Relaxed structures from a DFT study of EtCOOH adsorbed on bare RuAl(110)

They can include metastable forms and reference structures, such as a clean host or a free molecule. Learned potentials proposed many of the starting structures, and made any amorphous part.

A slab (Al32C3H6O2Ru32), relaxed in r2SCAN+rVV10 with the first 32 atoms held:
75
Lattice="11.9071 0 0 -5.9535 8.4196 0 0 0 27" pbc="T T F"
Al 1.488 0 5
Al 4.465 0 5
Al 7.442 0 5
Al 10.419 0 5
Ru 0 2.105 5
Ru 2.977 2.105 5
Ru 5.954 2.105 5
Ru 8.93 2.105 5
Al -1.488 4.21 5
Al 1.488 4.21 5
Al 4.465 4.21 5
Al 7.442 4.21 5
Ru -2.977 6.315 5
Ru 0 6.315 5
Ru 2.977 6.315 5
Ru 5.954 6.315 5
Ru 0 0 7.105
Ru 2.977 0 7.105
Ru 5.954 0 7.105
Ru 8.93 0 7.105
Al -1.488 2.105 7.105
Al 1.488 2.105 7.105
Al 4.465 2.105 7.105
Al 7.442 2.105 7.105
Ru -2.977 4.21 7.105
Ru 0 4.21 7.105
Ru 2.977 4.21 7.105
Ru 5.954 4.21 7.105
Al -4.465 6.315 7.105
Al -1.488 6.315 7.105
Al 1.488 6.315 7.105
Al 4.465 6.315 7.105
Al 4.458 0.003 9.184
Al 7.449 0.004 9.189
Ru 0 2.098 9.189
Ru 2.973 2.112 9.193
Ru 5.952 2.109 9.197
Ru 8.935 2.115 9.19
Al -1.473 4.21 9.192
Al 1.47 4.21 9.176
Al 4.486 4.21 9.213
Al 7.421 4.21 9.218
Ru -2.973 6.306 9.188
Ru 0 6.322 9.189
Ru 2.973 6.308 9.194
Ru 5.952 6.311 9.197
Al -4.457 8.416 9.187
Al 4.458 8.417 9.185
Ru 2.986 0 11.295
Ru 5.942 0.006 11.274
Ru 8.94 0.001 11.291
Al -1.477 2.103 11.288
Al 1.483 2.089 11.287
Al 4.459 2.128 11.275
Al 7.45 2.094 11.268
Ru -2.948 4.206 11.26
Ru 0.021 4.21 11.307
Ru 2.936 4.213 11.258
Al -4.454 6.322 11.264
Al -1.48 6.312 11.286
Al 1.48 6.336 11.289
Al 4.462 6.299 11.278
Ru 5.951 8.414 11.273
Ru 5.976 4.21 11.437
H 4.073 4.205 13.343
O 6.353 4.225 13.58
O 4.244 4.217 14.339
C 5.543 4.232 14.51
H 7.957 3.415 15.638
H 7.922 5.172 15.609
C 5.989 4.261 15.938
C 7.499 4.293 16.093
H 5.545 3.389 16.428
H 5.51 5.128 16.403
H 7.768 4.316 17.149

A slab (Al32C3H6O2Ru32), relaxed in r2SCAN+rVV10 with the first 32 atoms held:
75
Lattice="11.9071 0 0 -5.9535 8.4196 0 0 0 27" pbc="T T F"
Al 1.488 0 5
Al 4.465 0 5
Al 7.442 0 5
Al 10.419 0 5
Ru 0 2.105 5
Ru 2.977 2.105 5
Ru 5.954 2.105 5
Ru 8.93 2.105 5
Al -1.488 4.21 5
Al 1.488 4.21 5
Al 4.465 4.21 5
Al 7.442 4.21 5
Ru -2.977 6.315 5
Ru 0 6.315 5
Ru 2.977 6.315 5
Ru 5.954 6.315 5
Ru 0 0 7.105
Ru 2.977 0 7.105
Ru 5.954 0 7.105
Ru 8.93 0 7.105
Al -1.488 2.105 7.105
Al 1.488 2.105 7.105
Al 4.465 2.105 7.105
Al 7.442 2.105 7.105
Ru -2.977 4.21 7.105
Ru 0 4.21 7.105
Ru 2.977 4.21 7.105
Ru 5.954 4.21 7.105
Al -4.465 6.315 7.105
Al -1.488 6.315 7.105
Al 1.488 6.315 7.105
Al 4.465 6.315 7.105
Al 1.467 0.001 9.217
Al 4.481 0 9.192
Al 7.424 0.001 9.177
Al 10.439 0 9.213
Ru -0.002 2.101 9.197
Ru 2.981 2.096 9.188
Ru 5.954 2.112 9.189
Ru 8.927 2.098 9.194
Al -1.495 4.207 9.185
Al 1.496 4.206 9.187
Al 4.458 4.213 9.184
Al 7.449 4.214 9.189
Ru -2.972 6.324 9.19
Ru 0.001 6.308 9.189
Ru 2.974 6.322 9.193
Ru 5.952 6.319 9.197
Ru 5.974 0 11.308
Ru 8.89 0.004 11.26
Al 1.5 2.112 11.264
Al 4.473 2.102 11.286
Al 7.434 2.126 11.289
Al 10.417 2.089 11.279
Ru -2.967 4.21 11.291
Ru -0.002 4.204 11.273
Ru 2.986 4.21 11.295
Ru 5.942 4.215 11.274
Al -4.456 6.302 11.267
Al -1.477 6.313 11.289
Al 1.484 6.299 11.287
Al 4.46 6.338 11.275
Ru -2.948 8.416 11.26
Ru 0.024 0.001 11.436
H 10.039 0.029 13.355
O -5.54 8.412 13.574
O 10.218 0.031 14.349
C 11.518 0.011 14.51
H 2.031 0.859 15.594
H -3.95 7.521 15.606
C 0.069 0.014 15.935
C -4.372 8.41 16.075
H -0.373 0.895 16.41
H 5.553 7.574 16.423
H -4.091 8.413 17.127

A slab (Al32C3H6O2Ru32), relaxed in r2SCAN+rVV10 with the first 32 atoms held:
75
Lattice="11.9071 0 0 -5.9535 8.4196 0 0 0 27" pbc="T T F"
Al 1.488 0 5
Al 4.465 0 5
Al 7.442 0 5
Al 10.419 0 5
Ru 0 2.105 5
Ru 2.977 2.105 5
Ru 5.954 2.105 5
Ru 8.93 2.105 5
Al -1.488 4.21 5
Al 1.488 4.21 5
Al 4.465 4.21 5
Al 7.442 4.21 5
Ru -2.977 6.315 5
Ru 0 6.315 5
Ru 2.977 6.315 5
Ru 5.954 6.315 5
Ru 0 0 7.105
Ru 2.977 0 7.105
Ru 5.954 0 7.105
Ru 8.93 0 7.105
Al -1.488 2.105 7.105
Al 1.488 2.105 7.105
Al 4.465 2.105 7.105
Al 7.442 2.105 7.105
Ru -2.977 4.21 7.105
Ru 0 4.21 7.105
Ru 2.977 4.21 7.105
Ru 5.954 4.21 7.105
Al -4.465 6.315 7.105
Al -1.488 6.315 7.105
Al 1.488 6.315 7.105
Al 4.465 6.315 7.105
Al 1.492 0.001 9.196
Al 4.458 0 9.186
Ru -0.008 2.106 9.186
Ru 2.978 2.114 9.215
Ru 5.962 2.1 9.183
Ru 8.928 2.101 9.2
Al -1.493 4.212 9.204
Al 1.464 4.205 9.182
Al 4.492 4.201 9.16
Al 7.452 4.21 9.184
Ru -2.978 6.315 9.196
Ru -0.004 6.316 9.197
Ru 2.98 6.301 9.241
Ru 5.958 6.315 9.2
Al 1.482 8.412 9.175
Al 4.472 8.414 9.173
Ru 8.931 0.122 11.243
Ru 5.954 0.017 11.282
Al 1.454 2.045 11.26
Al 4.496 2.121 11.267
Al -1.461 2.163 11.293
Al 7.403 2.165 11.293
Ru 2.93 4.118 11.3
Ru 0.02 4.227 11.297
Ru 8.909 4.229 11.297
Ru 5.951 4.268 11.26
Al -4.454 6.347 11.311
Al -1.481 6.313 11.298
Al 4.426 6.334 11.333
Al 1.488 6.394 11.305
Ru -2.955 8.418 11.293
Ru 5.915 8.398 11.289
O 2.773 5.817 12.669
H 0.447 4.497 13.301
C 2.619 4.572 13.322
H 4.466 4.293 13.66
C 1.295 4.4 14.028
O 3.639 4.274 14.175
H 1.256 3.381 14.414
H 1.067 6.442 14.718
C 1.077 5.431 15.131
H 0.123 5.255 15.629
H 1.876 5.367 15.87

A slab (Al32C3H6O2Ru32), relaxed in rev-vdW-DF2 with the first 32 atoms held:
75
Lattice="11.9714 0 0 -5.9857 8.465 0 0 0 27.1458" pbc="T T F"
Al 1.496 0 5.027
Al 4.489 0 5.027
Al 7.482 0 5.027
Al 10.475 0 5.027
Ru 0 2.116 5.027
Ru 2.993 2.116 5.027
Ru 5.986 2.116 5.027
Ru 8.978 2.116 5.027
Al -1.496 4.233 5.027
Al 1.496 4.233 5.027
Al 4.489 4.233 5.027
Al 7.482 4.233 5.027
Ru -2.993 6.349 5.027
Ru 0 6.349 5.027
Ru 2.993 6.349 5.027
Ru 5.986 6.349 5.027
Ru 0 0 7.143
Ru 2.993 0 7.143
Ru 5.986 0 7.143
Ru 8.978 0 7.143
Al -1.496 2.116 7.143
Al 1.496 2.116 7.143
Al 4.489 2.116 7.143
Al 7.482 2.116 7.143
Ru -2.993 4.233 7.143
Ru 0 4.233 7.143
Ru 2.993 4.233 7.143
Ru 5.986 4.233 7.143
Al -4.489 6.349 7.143
Al -1.496 6.349 7.143
Al 1.496 6.349 7.143
Al 4.489 6.349 7.143
Al 1.488 0.008 9.229
Ru 3.001 2.128 9.233
Ru 5.991 2.116 9.244
Ru 8.978 2.121 9.24
Al -1.512 4.237 9.213
Al 4.498 4.235 9.241
Al 7.484 4.233 9.236
Ru 5.988 6.348 9.244
Ru -3.009 6.352 9.227
Al -1.504 8.463 9.208
Al 1.511 8.463 9.226
Al 4.495 8.464 9.221
Ru -0.007 2.135 9.252
Al 1.506 4.23 9.255
Ru 0.01 6.337 9.303
Ru 2.991 6.335 9.259
Ru 9.007 0.02 11.324
Ru 5.959 0.091 11.289
Al 1.498 2.043 11.318
Ru 6.012 4.24 11.33
Ru -2.966 4.257 11.332
Al -1.521 6.374 11.32
Ru 5.968 8.438 11.333
Ru -2.973 8.461 11.316
Al -1.484 2.128 11.353
Al 7.511 2.142 11.38
Al 4.468 2.165 11.37
Ru 0.075 4.16 11.412
Ru 2.977 4.22 11.372
Al 4.478 6.329 11.376
Al -4.483 6.355 11.382
Al 1.504 6.46 11.435
O 0.557 5.719 12.96
C 0.775 4.426 13.356
O 2.2 4.137 13.478
H -1.997 3.979 13.874
H 2.61 4.776 14.099
C 0.054 3.993 14.619
H 0.163 2.901 14.704
C -1.41 4.413 14.704
H -1.514 5.506 14.651
H 0.607 4.432 15.474
H -1.852 4.067 15.649

A slab (Al32C3H6O2Ru32), relaxed in vdW-DF2 with the first 32 atoms held:
75
Lattice="12.2309 0 0 -6.1155 8.6486 0 0 0 27.7344" pbc="T T F"
Al 1.528 0 5.136
Al 4.586 0 5.136
Al 7.644 0 5.136
Al 10.702 0 5.136
Ru 0 2.162 5.136
Ru 3.058 2.162 5.136
Ru 6.116 2.162 5.136
Ru 9.173 2.162 5.136
Al -1.529 4.324 5.136
Al 1.529 4.324 5.136
Al 4.586 4.324 5.136
Al 7.644 4.324 5.136
Ru -3.058 6.487 5.136
Ru 0 6.487 5.136
Ru 3.058 6.487 5.136
Ru 6.116 6.487 5.136
Ru 0 0 7.298
Ru 3.058 0 7.298
Ru 6.116 0 7.298
Ru 9.173 0 7.298
Al -1.528 2.162 7.298
Al 1.529 2.162 7.298
Al 4.586 2.162 7.298
Al 7.644 2.162 7.298
Ru -3.058 4.324 7.298
Ru 0 4.324 7.298
Ru 3.058 4.324 7.298
Ru 6.116 4.324 7.298
Al -4.586 6.487 7.298
Al -1.528 6.487 7.298
Al 1.529 6.487 7.298
Al 4.586 6.487 7.298
Al 1.522 0.008 9.425
Ru 3.067 2.174 9.426
Ru 6.125 2.16 9.436
Ru 9.173 2.166 9.436
Al -1.546 4.327 9.405
Al 4.605 4.324 9.435
Al 7.647 4.324 9.434
Ru -3.075 6.489 9.416
Ru 6.118 6.487 9.438
Al -1.537 8.643 9.405
Al 1.545 8.643 9.426
Al 4.59 8.643 9.418
Ru -0.009 2.18 9.454
Al 1.535 4.315 9.463
Ru 0.013 6.462 9.522
Ru 3.051 6.464 9.464
Ru 6.085 0.105 11.536
Al -1.573 6.528 11.548
Ru 3.073 0 11.567
Ru 9.211 0.027 11.574
Al 1.532 2.079 11.552
Al -1.515 2.182 11.6
Al 4.569 2.216 11.605
Al 7.68 2.191 11.621
Ru 3.067 4.3 11.601
Ru 6.157 4.334 11.581
Ru -3.019 4.356 11.575
Al -4.58 6.495 11.619
Al 4.58 6.467 11.612
Ru 6.098 8.621 11.58
Ru 0.087 4.227 11.704
Al 1.533 6.641 11.716
O 0.688 5.882 13.273
C 0.848 4.574 13.678
O 2.297 4.221 13.785
H -1.938 4.149 14.385
H 2.725 4.834 14.417
C 0.164 4.201 14.994
H -1.408 5.716 15.012
H 0.262 3.12 15.122
C -1.306 4.636 15.132
H 0.749 4.67 15.801
H -1.679 4.364 16.122
